Relaxed point defects in Co3Pd (P63/mmc)

Each is one defect in a periodic cell, named by the atoms that it adds and removes. Nearby atoms may have rearranged, and its site needn't be the most stable one. Unless it was free, the lattice is the bulk crystal's, which may come from another functional.

Ti in place of one Co atom (Co47Pd16Ti, net moment 91.8 μB), relaxed in r2SCAN:
64
Lattice="-2.5862 4.4794 8.2115 2.5862 -4.4794 8.2115 10.3448 0 0" pbc="T T T"
Co 1.21 -0.698 3.076
Co 3.96 -0.697 3.075
Co 6.379 -0.689 3.069
Co 9.138 -0.692 3.07
Co 0.005 1.416 3.081
Co 5.167 1.421 3.086
Pd 2.584 1.477 3.089
Pd 7.76 1.5 3.065
Pd 2.58 -1.496 5.109
Pd 7.763 -1.501 5.091
Co 5.174 -1.402 5.145
Co 10.342 -1.399 5.143
Co 1.201 0.699 5.132
Co 3.97 0.703 5.121
Co 6.395 0.706 5.109
Co 9.124 0.701 5.12
Co 3.921 -0.69 7.14
Co 6.427 -0.69 7.134
Co 2.591 -3.064 7.184
Co 7.754 -3.059 7.179
Pd 5.171 -3.003 7.175
Pd 10.346 -2.98 7.199
Co 1.223 -0.702 7.179
Co 9.117 -0.704 7.173
Co -0.002 1.39 7.192
Co 5.174 1.362 7.214
Pd 2.582 1.503 7.161
Pd 7.763 1.504 7.165
Co -1.376 3.781 7.189
Co 1.374 3.783 7.189
Co 3.793 3.79 7.196
Co 6.551 3.788 7.195
Co 3.775 -3.822 9.238
Co 6.572 -3.825 9.238
Co 8.972 -3.783 9.238
Co 11.718 -3.781 9.238
Pd 2.572 -1.495 9.238
Pd 7.775 -1.495 9.238
Ti 5.175 -1.43 9.238
Co 10.345 -1.383 9.238
Co 1.231 0.707 9.238
Co 3.919 0.745 9.238
Co 6.427 0.743 9.238
Co 9.117 0.704 9.238
Pd 0 2.977 9.238
Co 2.588 3.047 9.238
Pd 5.173 2.995 9.238
Co 7.757 3.052 9.238
Co 1.223 -0.702 11.297
Co 3.921 -0.69 11.336
Co 6.427 -0.69 11.342
Co 9.117 -0.704 11.303
Co -0.002 1.39 11.284
Co 5.174 1.362 11.262
Pd 2.582 1.503 11.315
Pd 7.763 1.504 11.311
Co 5.174 -1.402 13.331
Co 10.342 -1.399 13.333
Co 1.201 0.699 13.344
Pd 2.58 -1.496 13.367
Pd 7.763 -1.501 13.385
Co 3.97 0.703 13.355
Co 6.395 0.706 13.367
Co 9.124 0.701 13.356

Ti in place of one Pd atom (Co48Pd15Ti, net moment 92.6 μB), relaxed in r2SCAN:
64
Lattice="-2.5862 4.4794 8.2115 2.5862 -4.4794 8.2115 10.3448 0 0" pbc="T T T"
Co 1.206 -0.696 3.074
Co 3.959 -0.7 3.076
Co 6.391 -0.703 3.079
Co 9.131 -0.7 3.077
Co -0.001 1.418 3.103
Co 5.173 1.407 3.079
Pd 2.574 1.503 3.065
Pd 7.771 1.5 3.065
Pd 2.585 -1.494 5.118
Pd 7.758 -1.493 5.132
Co 5.175 -1.414 5.12
Co 10.341 -1.405 5.134
Co 1.229 0.709 5.132
Co 3.949 0.709 5.12
Co 6.385 0.7 5.119
Co 9.127 0.699 5.131
Co 2.585 -3.062 7.161
Co 7.759 -3.073 7.186
Pd 5.16 -2.977 7.199
Pd 10.357 -2.979 7.199
Co 1.227 -0.71 7.161
Co 3.947 -0.708 7.155
Co 6.384 -0.7 7.186
Co 9.132 -0.701 7.188
Co 0 1.393 7.19
Co 5.172 1.399 7.186
Pd 2.588 1.478 7.199
Pd 7.757 1.492 7.169
Co -1.38 3.783 7.19
Co 1.373 3.779 7.188
Co 3.805 3.777 7.186
Co 6.545 3.78 7.188
Co 3.803 -3.781 9.238
Co 6.545 -3.779 9.238
Co 8.97 -3.78 9.238
Co 11.719 -3.78 9.238
Ti 2.591 -1.491 9.238
Pd 7.759 -1.496 9.238
Co 5.175 -1.399 9.238
Co 10.344 -1.4 9.238
Co 1.213 0.704 9.238
Co 3.962 0.702 9.238
Co 6.399 0.708 9.238
Co 9.118 0.708 9.238
Pd 0.001 2.987 9.238
Pd 5.17 2.988 9.238
Co 2.586 3.078 9.238
Co 7.759 3.062 9.238
Co 1.227 -0.71 11.315
Co 3.947 -0.708 11.32
Co 6.384 -0.7 11.29
Co 9.132 -0.701 11.288
Co 0 1.393 11.286
Co 5.172 1.399 11.29
Pd 2.588 1.478 11.277
Pd 7.757 1.492 11.307
Pd 7.758 -1.493 13.344
Co 10.341 -1.405 13.342
Co 1.229 0.709 13.344
Co 9.127 0.699 13.345
Pd 2.585 -1.494 13.358
Co 5.175 -1.414 13.356
Co 3.949 0.709 13.356
Co 6.385 0.7 13.357
